Relaxed structures: amorphous La0.5Sr0.5O0.76N0.33 on 4H-SiC

The learned potential PET-MAD made the insulator by melting and quenching. DFT then relaxed each cell, the stacks only partly.

A cell of the glass alone (La23N15O35Sr23), relaxed in r2SCAN:
96
Lattice="12.41 -0.0399 -0.0398 -0.0399 12.5508 -0.0454 -0.0398 -0.0454 12.5335" pbc="T T T"
N 1.986 7.628 -0.022
O 3.57 4.701 0.304
O 7.158 3.619 0.451
O 7.666 7.251 0.556
O 9.013 11.708 0.637
Sr 11.952 7.087 0.755
Sr 2.009 0.932 0.92
O 4.329 1.489 0.895
Sr 11.17 3.37 0.893
La 8.041 1.369 1.013
La 8.789 9.388 1.103
La 2.572 9.598 1.071
Sr 5.248 11.949 1.219
O 10.96 9.28 1.413
Sr 11.356 11.905 1.434
La 4.96 3.493 1.668
La 8.237 5.241 1.815
O 12.397 1.534 2.127
La 2.44 5.865 2.143
La 5.752 8.365 2.062
N 10.518 5.484 2.215
O 1.082 11.046 2.242
O 9.258 2.464 2.55
O 4.281 10.164 2.799
O 6.783 0.521 2.968
N 4.221 6.993 3.025
N 7.753 9.474 3.115
O 0.827 7.473 3.246
N 3.48 4.106 3.43
O 6.676 4.55 3.371
Sr 11.892 9.482 3.635
O 11.01 11.89 3.875
La 11.141 2.004 4.026
Sr 8.601 11.759 4.133
La 11.488 6.006 4.209
Sr 7.431 2.473 4.43
La 1.265 12.131 4.38
Sr 2.888 8.459 4.592
La 5.185 11.569 4.61
La 4.944 5.374 4.838
La 2.14 2.873 4.907
N -0.008 4.115 4.916
La 8.064 8.272 5.109
N 3.366 0.072 5.474
O 1.177 10.174 5.505
O 0.199 1.162 5.912
N 9.534 1.547 5.919
O 9.723 6.692 5.919
O 6.68 0.258 6.25
O 6.497 6.946 6.231
O 3.448 6.805 6.277
N 9.054 10.068 6.279
N 5.016 10.014 6.468
O 6.65 3.722 6.595
La 10.733 12.213 6.803
N 3.071 3.358 6.88
Sr 11.085 3.393 6.878
Sr 4.689 1.453 7.186
La 2.95 10.84 7.304
Sr 1.645 5.443 7.439
La 7.982 5.636 7.513
La 7.955 1.905 7.649
Sr 10.614 8.253 7.605
La 7.247 10.858 7.555
La 4.768 7.804 7.804
Sr 1.473 1.732 8.128
Sr 4.797 4.426 8.478
O 8.833 12.474 8.472
O 9.191 3.828 8.633
O 12.355 6.95 8.579
O 12.125 12.419 8.642
O 3.452 0.048 8.934
N 0.017 3.712 8.891
O 9.289 6.974 9.072
O 6.346 6.206 9.25
N 3.316 9.333 9.161
O 5.954 2.491 9.414
N 3.017 6.017 9.569
La 11.074 5.312 9.702
O 7.065 9.926 9.789
La 1.7 7.778 10.048
Sr 11.393 1.699 10.197
Sr 1.498 11.823 10.3
Sr 7.615 7.695 10.571
Sr 7.728 3.502 10.694
La 4.826 10.433 10.665
Sr 8.315 11.939 10.78
Sr 4.422 1.332 10.932
Sr 1.668 4.129 11.075
N 1.296 1.542 11.213
O 6.148 12.353 11.578
O 9.394 1.932 11.691
Sr 4.283 6.59 11.661
O 11.91 4.982 11.83
O 3.082 11.349 12.168
O 4.983 8.977 12.458

A cell of the glass alone (La23N15O35Sr23), relaxed in r2SCAN:
96
Lattice="12.5996 -0.2499 -0.2412 -0.2499 12.7049 0.3058 -0.2412 0.3058 12.7492" pbc="T T T"
La 10.334 1.776 -0.028
O 6.033 0.685 0.43
La 2.645 8.45 0.643
N 0.71 10.067 0.585
O 2.433 1.646 0.659
O 11.503 3.688 0.695
La 6.56 8.684 1.044
Sr 10.778 9.747 0.997
Sr 7.914 11.996 1.001
La 0.743 12.448 1.048
Sr 9.513 5.31 1.055
O 10.974 12.223 1.105
La 6.955 2.656 1.278
Sr 4.815 5.545 1.263
Sr 4.438 11.558 1.483
O 8.912 1.418 1.846
Sr 1.138 3.178 1.954
O 6.349 10.554 2.539
O 2.391 11.568 2.794
O 6.068 4.183 2.911
N 3.025 8.105 2.973
O 6.619 7.769 3.346
O 10.436 9.849 3.337
N 9.363 5.014 3.396
Sr 1.085 9.659 3.408
Sr 10.216 2.654 3.52
O 0.688 1.388 3.576
O 2.423 4.335 3.576
Sr 11.106 12.247 3.806
Sr 8.058 9.632 4.086
La 4.692 9.131 4.171
La 7.34 5.763 4.266
Sr 4.478 3.542 4.583
La 2.191 6.488 4.659
La 2.13 12.539 4.798
O 11.973 3.579 5.094
O 10.087 0.78 5.193
La 10.676 5.541 5.28
La 11.141 8.871 5.317
O 0.263 11.208 5.329
O 3.56 10.712 5.539
La 1.451 3.098 5.575
O 3.735 1.43 5.725
N 0.224 7.441 5.676
O 5.999 4.805 5.988
O 4.121 7.711 5.951
O 7.071 10.68 5.971
N 9.146 7.377 6.267
N 2.631 4.945 6.551
N 9.384 4.143 6.846
O 10.469 10.445 6.797
Sr 5.25 12.014 6.788
Sr 10.944 2.274 6.873
Sr 7.15 2.906 6.897
La 8.712 12.071 7.073
O 0.806 1.766 7.543
La 4.495 5.988 7.451
Sr 6.862 8.919 7.613
La 2.95 9.504 7.55
La -0.293 12.023 7.79
N 7.238 0.511 7.907
Sr 0.959 6.219 7.996
Sr 3.15 1.207 8.132
La 8.485 5.771 8.12
O 10.649 0.338 8.39
O 1.915 11.65 8.47
Sr 10.356 8.785 8.566
N 4.852 10.04 8.676
O 7.134 4.02 8.982
N 3.041 7.317 8.959
O 8.347 9.959 9.318
O 6.477 7.205 9.525
N 11.862 10.389 9.509
Sr 8.594 2.092 9.597
La 0.432 2.392 9.927
O 2.786 2.685 10.007
O 0.525 4.847 10.021
O 9.756 6.732 10.068
Sr 6.688 11.581 10.182
O 10.828 2.681 10.517
La 4.532 8.373 10.464
Sr 2.781 5.188 10.733
La 10.475 11.946 10.716
La 1.164 10.952 10.836
Sr 11.211 4.971 11.015
La 8.178 8.214 11.037
N 0.432 0.269 11.078
Sr 6.66 5.025 11.104
O 8.695 0.382 11.239
La 3.932 2.052 11.968
O 3.258 6.927 12.275
O 8.317 3.795 12.484
N 4.876 3.986 12.467
N 4.311 9.873 12.608
O 7.025 6.899 12.737
N 8.241 9.839 12.751

A cell of the glass alone (La23N15O35Sr23), relaxed in r2SCAN:
96
Lattice="13.0003 -0.34 0.1862 -0.34 12.9227 -0.3208 0.1862 -0.3208 12.5995" pbc="T T T"
N 11.178 8.017 0.029
La 0.301 9.3 0.171
Sr 7.433 0.957 0.297
Sr 2.198 6.56 0.341
O 5.205 12.249 0.302
O 2.846 1.093 0.392
La 4.731 3.978 0.442
O 6.758 5.199 0.678
La 0.537 12.798 0.736
La 11.8 5.413 0.801
La 10.983 1.866 0.918
Sr 10.095 11.182 0.931
Sr 1.607 3.303 1.129
O 6.605 9.054 1.144
Sr 8.808 7.959 1.159
O 3.957 5.901 1.682
La 4.56 0.955 2.113
N 10.394 3.954 2.084
O 1.14 8.417 2.144
N 0.434 5.261 2.179
La 5.665 7.221 2.32
O 6.783 2.248 2.419
O 10.054 0.298 2.489
Sr 5.398 10.833 2.462
O 3.677 3.029 2.565
La 8.157 4.434 2.561
N 12.663 10.823 2.585
N 12.949 1.511 2.679
O 9.676 9.513 2.712
O 7.951 6.764 3.059
La 11.704 8.743 3.279
O 4.09 8.939 3.315
Sr 2.206 6.536 3.411
La 2.007 10.457 3.352
N 3.421 12.449 3.438
La 12.212 3.504 3.855
O 6.775 12.06 3.943
Sr 8.411 1.122 3.995
La 11.827 -0.222 4.173
Sr 5.25 3.876 4.373
Sr 2.196 1.552 4.51
Sr 8.198 10.205 4.513
O 5.304 6.35 4.569
O 7.751 4.283 4.861
O 0.778 3.423 5.392
Sr 7.485 6.684 5.362
O 1.798 9.695 5.445
O 10.082 11.345 5.424
O 11.82 8.405 5.535
La 4.244 8.298 5.621
O 10.772 1.804 5.694
La 5.535 0.437 5.753
O 2.405 6.648 5.84
N 0.352 -0.013 6.009
O 6.607 8.965 6.047
N 4.075 2.42 6.082
O 7.68 1.279 6.532
Sr 8.908 3.282 6.647
Sr 2.412 4.403 6.696
La 0.599 7.82 6.663
La 11.878 10.545 6.689
La 2.475 11.241 7.132
La 12.761 1.664 7.174
Sr 9.658 0.03 7.296
N 4.629 12.526 7.524
N 3.851 9.531 7.601
La 5.872 10.555 8.081
Sr 3.504 1.662 8.461
O 1.489 2.98 8.547
N 0.51 9.41 8.492
O 12.906 5.848 8.579
O 11 11.133 8.723
O 7.835 12.287 8.84
Sr 6.959 1.356 8.998
O 8.535 3.383 9.018
O 11.439 1.22 9.124
O 2.2 -0.168 9.546
Sr 2.861 8.884 9.817
La 0.104 11.346 9.883
Sr 10.749 3.195 10.061
Sr 1.307 4.874 10.12
La 12.307 7.383 10.114
O 4.926 10.297 10.256
La 10.084 -0.483 10.547
Sr 0.531 1.657 10.474
N 1.216 7.361 11.092
La 3.591 12.117 11.066
Sr 7.913 3.718 11.315
O 6.184 2.162 11.431
N 1.749 10.809 11.607
O 9.471 1.789 11.7
O 3.087 4.246 11.809
Sr 6.67 10.145 11.827
N 12.603 3.369 11.868
O 8.586 11.512 11.996
N 12.311 -0.503 12.229

A cell of the glass alone (La23N15O35Sr23), relaxed in r2SCAN:
96
Lattice="13.0229 0.2913 0.0696 0.2913 12.6576 0.0255 0.0696 0.0255 12.9335" pbc="T T T"
O 12.341 2.515 0.203
O 2.176 4.632 0.375
N 4.762 6.688 0.715
O 11.494 5.535 0.766
Sr 7.173 4.217 0.947
O 12.334 12.193 0.861
O 9.248 3.079 1.02
O 1.675 8.489 1.172
O 5.096 3.003 1.365
O 9.88 9.7 1.428
La 4.99 0.753 1.572
Sr 10.536 1.219 1.787
La 0.271 3.789 1.852
Sr 3.742 9.733 2.015
O 3.521 12.135 2.052
Sr 10.136 7.34 2.162
Sr 1.016 0.285 2.261
La 11.864 10.526 2.373
N 8.112 6.01 2.46
Sr 3.434 4.326 2.644
O 1.948 2.397 2.702
O 7.061 12.642 2.743
La 6.003 6.833 2.809
Sr 7.86 10.365 2.957
O 11.792 2.831 3.234
La 0.984 7.67 3.156
Sr 9.704 4.179 3.294
O 5.848 9.113 3.29
O 1.199 5.394 3.491
O 10.835 12.11 3.636
N 11.543 8.544 3.89
N 2.738 8.975 4.2
O 4.725 5.813 4.545
N 12.476 9.333 4.648
O 0.99 12.55 4.744
La 7.323 0.665 4.792
Sr 2.756 1.301 4.922
O 8.985 2.311 4.89
Sr 11.471 1.294 5.098
La 13.128 4.355 5.412
O 10.61 5.142 5.446
La 4.622 8.798 5.395
N 8.26 11.049 5.426
Sr 1.26 10.319 5.538
O 5.294 1.451 5.589
O 2.523 3.496 5.648
La 10.604 10.699 5.637
Sr 2.615 6.054 5.784
Sr 5.058 3.904 6.107
Sr 11.385 7.305 6.167
La 8.894 3.985 6.515
O 12.521 2.725 6.9
N 0.255 5.59 7.027
O 5.354 10.255 7.118
O 3.393 7.976 7.27
O 11.399 12.288 7.26
La 7.68 10.222 7.399
O 6.937 4.702 7.523
O 10.043 9.199 7.51
Sr 5.255 12.679 7.611
O 2.633 0.745 7.825
O 3.633 5.042 7.815
La 0.243 0.483 7.928
Sr 2.295 3.191 8.167
Sr 5.301 6.549 8.319
O 7.677 12.284 8.468
N 9.53 3.122 8.56
La 9.503 0.765 8.742
La 11.851 4.266 8.821
Sr 1.915 6.494 8.856
Sr 3.744 9.58 9.086
Sr 11.903 10.447 9.159
O 7.288 6.916 9.581
Sr 9.338 7.994 9.631
N 0.926 11.563 9.724
La 8.008 4.709 9.771
O 4.802 11.638 9.813
N 12.826 2.281 9.896
La 2.731 0.246 10.29
N 0.433 5.24 10.401
N 3.095 2.47 10.624
N 10.276 5.658 10.593
N 4.135 7.498 10.634
N 10.616 12.207 10.629
Sr 6.894 11.697 10.73
O 11.167 8.984 10.953
O 8.01 9.585 11.087
La 12.339 0.377 11.46
La 1.148 3.304 11.49
O 6.695 4.893 11.642
La 12.011 6.851 11.636
La 6.203 7.379 11.68
Sr 4.492 3.932 12.069
La 9.84 10.441 12.123
La 10.626 3.86 12.345
La 2.798 6.946 12.65

A cell of the glass alone (La23N15O35Sr23), relaxed in r2SCAN:
96
Lattice="12.8517 -0.4244 0.0744 -0.4244 11.7923 -0.4165 0.0744 -0.4165 13.0248" pbc="T T T"
Sr 5.652 6.253 -0.153
O 5.813 8.82 -0.024
Sr 8.972 4.06 0.071
Sr 1.107 11.284 0.271
Sr 11.88 2.037 0.545
Sr 2.032 3.983 1.031
O 2.868 9.772 1
Sr 10.464 9.517 1.221
Sr 8.51 0.572 1.312
Sr 5.546 3.079 1.289
La 1.286 8.043 1.399
O 7.312 4.926 1.576
O 9.84 2.504 1.757
O 5.128 6.94 2.12
La 4.822 9.184 2.096
N -0.147 9.556 2.374
O 9.358 11.154 2.542
O 6.851 1.523 2.616
N 0.515 2.572 2.628
O 1.367 5.981 2.689
O 3.772 3.373 2.801
La 7.503 6.855 2.905
O 9.405 8.143 2.86
Sr 8.382 3.314 3.524
Sr 3.7 5.634 3.463
O 3.031 8.646 3.787
O 6.514 9.001 3.777
Sr 11.489 0.768 3.993
La 12.62 4.101 3.958
La 1.343 10.544 4.101
La 2.337 2.181 4.316
La 11.295 7.898 4.306
La 8.542 10.086 4.473
O 8.129 5.547 4.613
La 6.034 0.809 4.671
Sr 1.629 7.176 5.084
O 10.559 2.871 5.363
N 11.749 5.929 5.392
N 1.375 3.947 5.499
Sr 4.863 8.621 5.529
N 0.656 0.556 5.638
N 0.304 9.25 5.729
N 3.959 0.756 5.788
N 7.072 2.613 5.759
O 4.027 6.386 5.793
O 9.905 8.782 6.039
O 7.501 -0.323 6.146
O 10.421 -0.051 6.086
Sr 6.239 5.054 6.158
La 9.776 4.985 6.32
La 8.885 1.561 6.8
Sr 12.52 2.102 6.925
La 11.648 10.5 6.858
O 6.505 8.28 7.259
Sr 2.762 4.989 7.36
Sr 2.341 0.312 7.575
Sr 5.208 2.117 7.611
O 7.838 5.776 7.632
La 12.389 6.988 7.688
Sr 6.561 10.56 7.923
La 8.862 7.94 8.031
O 4.97 4.558 8.336
N 10.398 6.136 8.495
O 0.101 0.998 8.792
O 9.476 2.766 8.849
N 1.382 6.447 8.881
La 5.434 7.091 8.991
N 11.749 9.025 9.102
O 6.421 0.95 9.26
O 8.492 10.669 9.415
O 3.531 1.599 9.481
La 8.487 4.927 9.726
Sr 1.225 9.11 9.919
N 5.158 9.558 9.894
O 7.47 7.23 10.129
La 11.476 3.271 10.38
La 10.757 10.715 10.433
La 4.883 3.462 10.55
La 8.291 1.269 10.588
Sr 1.469 1.314 10.818
La 4.937 -0.1 10.918
O 4.217 6.355 10.922
La 1.872 5.692 11.012
Sr 11.108 7.109 11.022
O 2.402 10.925 11.158
O 7.206 3.424 11.302
La 7.31 9.323 11.327
N 10.277 4.816 11.355
O 10.369 1.602 11.621
O 0.572 3.451 11.791
Sr 3.73 8.645 11.82
O 9.709 9.184 11.927
N 1.065 7.635 11.983
O 7.096 -0.063 12.208
O 12.733 -0.402 12.468
N 4.097 3.745 12.56

A periodic stack with two interfaces, and hydrogen caps where the channel is cut (C120H24La22N18O40Si120Sr22), relaxed in r2SCAN:
366
Lattice="9.2284 5.328 0 -9.2284 5.328 0 0 0 51.8369" pbc="T T T"
Si -6.176 5.256 0.029
Si 0.001 10.424 0.147
Si 1.341 8.093 0.157
Si -1.332 8.127 0.267
C -0.001 1.692 0.495
C 1.468 4.393 0.525
C 2.982 7.124 0.496
C -3.001 7.167 0.523
C -3.08 1.795 0.552
C -4.619 4.41 0.561
C -1.585 4.453 0.551
C 4.583 4.508 0.567
C -6.094 7.09 0.557
C -7.65 4.463 0.809
C 7.633 4.497 0.82
C 0.006 7.038 0.818
Si -3.079 1.785 2.463
Si -0.003 1.754 2.471
Si -4.607 4.427 2.465
Si -1.553 4.439 2.466
Si 1.523 4.428 2.462
Si 4.605 4.456 2.48
Si -6.138 7.104 2.481
Si -3.057 7.113 2.486
Si 3.056 7.112 2.463
Si -7.676 4.446 2.614
Si 7.674 4.456 2.624
Si 0.005 7.081 2.622
C -1.538 0.888 3.142
C 1.538 0.888 3.142
C -6.152 3.552 3.142
C -3.076 3.552 3.142
C 0 3.552 3.142
C 3.076 3.552 3.142
C 6.152 3.552 3.142
C -4.614 6.216 3.142
C -1.538 6.216 3.142
C 1.538 6.216 3.142
C 4.614 6.216 3.142
C 0 8.88 3.142
Si -1.538 0.888 5.036
Si 1.538 0.888 5.036
Si -6.152 3.552 5.036
Si -3.076 3.552 5.036
Si 0 3.552 5.036
Si 3.076 3.552 5.036
Si 6.152 3.552 5.036
Si -4.614 6.216 5.036
Si -1.538 6.216 5.036
Si 1.538 6.216 5.036
Si 4.614 6.216 5.036
Si 0 8.88 5.036
C -3.076 1.776 5.666
C 0 1.776 5.666
C 3.076 1.776 5.666
C -7.69 4.44 5.666
C -4.614 4.44 5.666
C -1.538 4.44 5.666
C 1.538 4.44 5.666
C 4.614 4.44 5.666
C 7.69 4.44 5.666
C -3.076 7.104 5.666
C 0 7.104 5.666
C 3.076 7.104 5.666
Si -3.076 1.776 7.554
Si 0 1.776 7.554
Si 3.076 1.776 7.554
Si -7.69 4.44 7.554
Si -4.614 4.44 7.554
Si -1.538 4.44 7.554
Si 1.538 4.44 7.554
Si 4.614 4.44 7.554
Si 7.69 4.44 7.554
Si -3.076 7.104 7.554
Si 0 7.104 7.554
Si 3.076 7.104 7.554
C 0 0 8.178
C -4.614 2.664 8.178
C -1.538 2.664 8.178
C 1.538 2.664 8.178
C 4.614 2.664 8.178
C -6.152 5.328 8.178
C -3.076 5.328 8.178
C 0 5.328 8.178
C 3.076 5.328 8.178
C 6.152 5.328 8.178
C -1.538 7.992 8.178
C 1.538 7.992 8.178
Si 0 0 10.071
Si -4.614 2.664 10.071
Si -1.538 2.664 10.071
Si 1.538 2.664 10.071
Si 4.614 2.664 10.071
Si -6.152 5.328 10.071
Si -3.076 5.328 10.071
Si 0 5.328 10.071
Si 3.076 5.328 10.071
Si 6.152 5.328 10.071
Si -1.538 7.992 10.071
Si 1.538 7.992 10.071
C -3.076 1.776 10.702
C 0 1.776 10.702
C 3.076 1.776 10.702
C -7.69 4.44 10.702
C -4.614 4.44 10.702
C -1.538 4.44 10.702
C 1.538 4.44 10.702
C 4.614 4.44 10.702
C 7.69 4.44 10.702
C -3.076 7.104 10.702
C 0 7.104 10.702
C 3.076 7.104 10.702
H -3.076 1.776 11.772
H 0 1.776 11.772
H 3.076 1.776 11.772
H -7.69 4.44 11.772
H -4.614 4.44 11.772
H -1.538 4.44 11.772
H 1.538 4.44 11.772
H 4.614 4.44 11.772
H 7.69 4.44 11.772
H -3.076 7.104 11.772
H 0 7.104 11.772
H 3.076 7.104 11.772
H -3.076 1.776 15.632
H 0 1.776 15.632
H 3.076 1.776 15.632
H -7.69 4.44 15.632
H -4.614 4.44 15.632
H -1.538 4.44 15.632
H 1.538 4.44 15.632
H 4.614 4.44 15.632
H 7.69 4.44 15.632
H -3.076 7.104 15.632
H 0 7.104 15.632
H 3.076 7.104 15.632
C -3.076 1.776 16.702
C 0 1.776 16.702
C 3.076 1.776 16.702
C -7.69 4.44 16.702
C -4.614 4.44 16.702
C -1.538 4.44 16.702
C 1.538 4.44 16.702
C 4.614 4.44 16.702
C 7.69 4.44 16.702
C -3.076 7.104 16.702
C 0 7.104 16.702
C 3.076 7.104 16.702
Si 0 0 17.333
Si -4.614 2.664 17.333
Si -1.538 2.664 17.333
Si 1.538 2.664 17.333
Si 4.614 2.664 17.333
Si -6.152 5.328 17.333
Si -3.076 5.328 17.333
Si 0 5.328 17.333
Si 3.076 5.328 17.333
Si 6.152 5.328 17.333
Si -1.538 7.992 17.333
Si 1.538 7.992 17.333
C 0 0 19.227
C -4.614 2.664 19.227
C -1.538 2.664 19.227
C 1.538 2.664 19.227
C 4.614 2.664 19.227
C -6.152 5.328 19.227
C -3.076 5.328 19.227
C 0 5.328 19.227
C 3.076 5.328 19.227
C 6.152 5.328 19.227
C -1.538 7.992 19.227
C 1.538 7.992 19.227
Si -3.076 1.776 19.85
Si 0 1.776 19.85
Si 3.076 1.776 19.85
Si -7.69 4.44 19.85
Si -4.614 4.44 19.85
Si -1.538 4.44 19.85
Si 1.538 4.44 19.85
Si 4.614 4.44 19.85
Si 7.69 4.44 19.85
Si -3.076 7.104 19.85
Si 0 7.104 19.85
Si 3.076 7.104 19.85
C -3.076 1.776 21.738
C 0 1.776 21.738
C 3.076 1.776 21.738
C -7.69 4.44 21.738
C -4.614 4.44 21.738
C -1.538 4.44 21.738
C 1.538 4.44 21.738
C 4.614 4.44 21.738
C 7.69 4.44 21.738
C -3.076 7.104 21.738
C 0 7.104 21.738
C 3.076 7.104 21.738
Si -1.538 0.888 22.369
Si 1.538 0.888 22.369
Si -6.152 3.552 22.369
Si -3.076 3.552 22.369
Si 0 3.552 22.369
Si 3.076 3.552 22.369
Si 6.152 3.552 22.369
Si -4.614 6.216 22.369
Si -1.538 6.216 22.369
Si 1.538 6.216 22.369
Si 4.614 6.216 22.369
Si 0 8.88 22.369
C -1.538 0.888 24.262
C 1.538 0.888 24.262
C -6.152 3.552 24.262
C -3.076 3.552 24.262
C 0 3.552 24.262
C 3.076 3.552 24.262
C 6.152 3.552 24.262
C -4.614 6.216 24.262
C -1.538 6.216 24.262
C 1.538 6.216 24.262
C 4.614 6.216 24.262
C 0 8.88 24.262
Si 0.001 1.787 24.79
Si 6.138 7.109 24.791
Si -1.535 9.75 24.802
Si 3.088 1.786 24.881
Si -4.608 4.437 24.901
Si -1.539 4.418 24.947
Si 4.636 4.453 24.94
Si -3.077 7.108 24.941
Si 1.519 9.771 24.884
Si 1.547 4.431 24.965
Si 0.001 7.087 24.956
Si 3.079 7.103 24.962
C 0.007 1.8 26.58
C 6.112 7.124 26.579
C -1.508 9.701 26.61
C -6.129 7.114 26.789
C -3.079 7.115 26.845
C -4.604 4.434 26.854
C -1.558 4.361 26.928
C 1.581 4.381 26.908
C 4.694 4.484 26.891
C -0.007 7.065 26.903
C 3.086 7.136 26.878
C 1.474 9.802 26.883
Si -6.154 5.338 27.116
Si 6.347 5.434 27.178
Si -0.181 0.128 27.268
Si -1.567 2.425 27.284
Si 1.48 2.506 27.448
Si -4.508 2.626 27.545
Si 0.019 5.23 27.535
Si -3.081 5.364 27.538
Si -1.556 8.037 27.462
Si 1.533 8 27.53
Si 4.622 2.692 27.581
Si 3.131 5.364 27.598
N 7.683 6.169 28.496
N 1.21 1.931 29.05
N -4.007 2.526 29.149
O -1.595 8.393 29.069
O -0.007 5.067 29.182
O -3.091 5.479 29.162
O 1.481 8.172 29.155
N 4.481 2.801 29.271
N 3.258 5.391 29.295
La 5.549 4.956 30.041
Sr -1.987 3.585 30.214
La 0.115 0.336 30.408
La 2.033 3.702 30.361
La -0.249 7.031 30.573
Sr 3.331 7.441 30.571
La -4.079 6.808 30.971
O 5.916 3.49 31.87
N -0.634 1.919 31.972
O -1.792 5.904 32.02
O 0.307 9.006 32.028
O 3.055 2.183 32.093
O 4.99 6.267 32.113
N 1.38 5.694 32.193
Sr 3.868 4.318 33.189
Sr 1.278 1.299 33.49
La -0.208 4.757 33.486
La 6.901 6.572 33.497
Sr 1.645 7.75 33.625
Sr -1.717 8.469 33.657
O 1.396 3.157 34.922
O 8.483 5.159 34.903
O 5.37 4.092 35.078
N -0.098 6.481 35.235
O -2.41 2.648 35.254
O 2.627 8.242 35.776
Sr 3.442 2.793 36.397
Sr -4.351 3.515 36.545
Sr -0.378 3.049 36.639
Sr 1.092 9.937 36.697
La 6.47 5.314 36.802
La 1.756 6.328 36.818
La -1.694 6.847 37.042
N -6.002 5.994 37.773
O 2.014 4.005 37.981
O -0.522 0.835 38.138
N -2.17 4.661 38.228
N 4.984 6.85 38.212
N 0.298 7.475 38.239
N -2.729 8.779 38.224
La 1.749 1.616 39.417
La -2.444 2.567 39.475
Sr 3.863 4.702 39.473
La -3.91 5.849 39.522
La -0.744 9.288 39.573
Sr -0.031 5.492 40.119
La 3.041 8.245 40.125
O -7.741 4.775 40.39
N -4.034 3.755 40.674
O 2.369 6.175 40.728
O 0.063 2.918 40.827
O 3.427 2.745 40.967
O -2.339 6.403 41.126
O -1.133 9.174 41.789
Sr -3.288 8.273 42.174
La 1.517 3.615 42.527
Sr -2.384 4.525 42.632
Sr -8.693 5.363 42.708
O -0.061 5.169 42.904
Sr -0.165 7.497 43.43
O 1.07 2.063 44.056
O 1.674 9.055 44.209
O -2.512 7.611 44.332
O 8.171 5.493 44.646
O -3.087 3.834 44.995
Sr 3.69 8.275 45.416
La -1.292 2.244 45.538
Sr -3.75 6.07 45.668
Sr -7.885 5.527 45.862
La -2.018 9.406 46.108
O -5.675 5.08 46.984
N 6.771 6.215 47.234
O 3.177 6.889 47.245
O 0.24 2.26 47.297
O -3.295 7.568 47.459
O -0.135 9.462 47.471
Sr -3.142 3.571 48.627
La 4.63 5.77 48.67
Sr 2.153 8.383 48.826
La -0.734 0.722 48.861
Sr 0.88 4.153 48.866
La -5.495 6.562 48.922
La -2.12 7.468 49.36
N 4.518 7.747 49.942
N -3.337 5.594 49.962
O 1.672 2.372 50.096
O -1.398 2.767 50.087
O 4.807 2.896 50.139
O 2.809 5.239 50.088
O 6.539 5.189 50.22
O -0.234 5.79 50.197
O -6.469 5.031 50.255
N -0.019 8.88 50.811
Si 4.577 7.946 51.629
Si 1.567 2.57 51.728
Si -1.534 2.682 51.732
Si 2.972 5.324 51.717
Si -3.143 5.353 51.667
Si 4.664 2.754 51.782
Si 6.192 5.344 51.825
Si -0.082 5.387 51.797
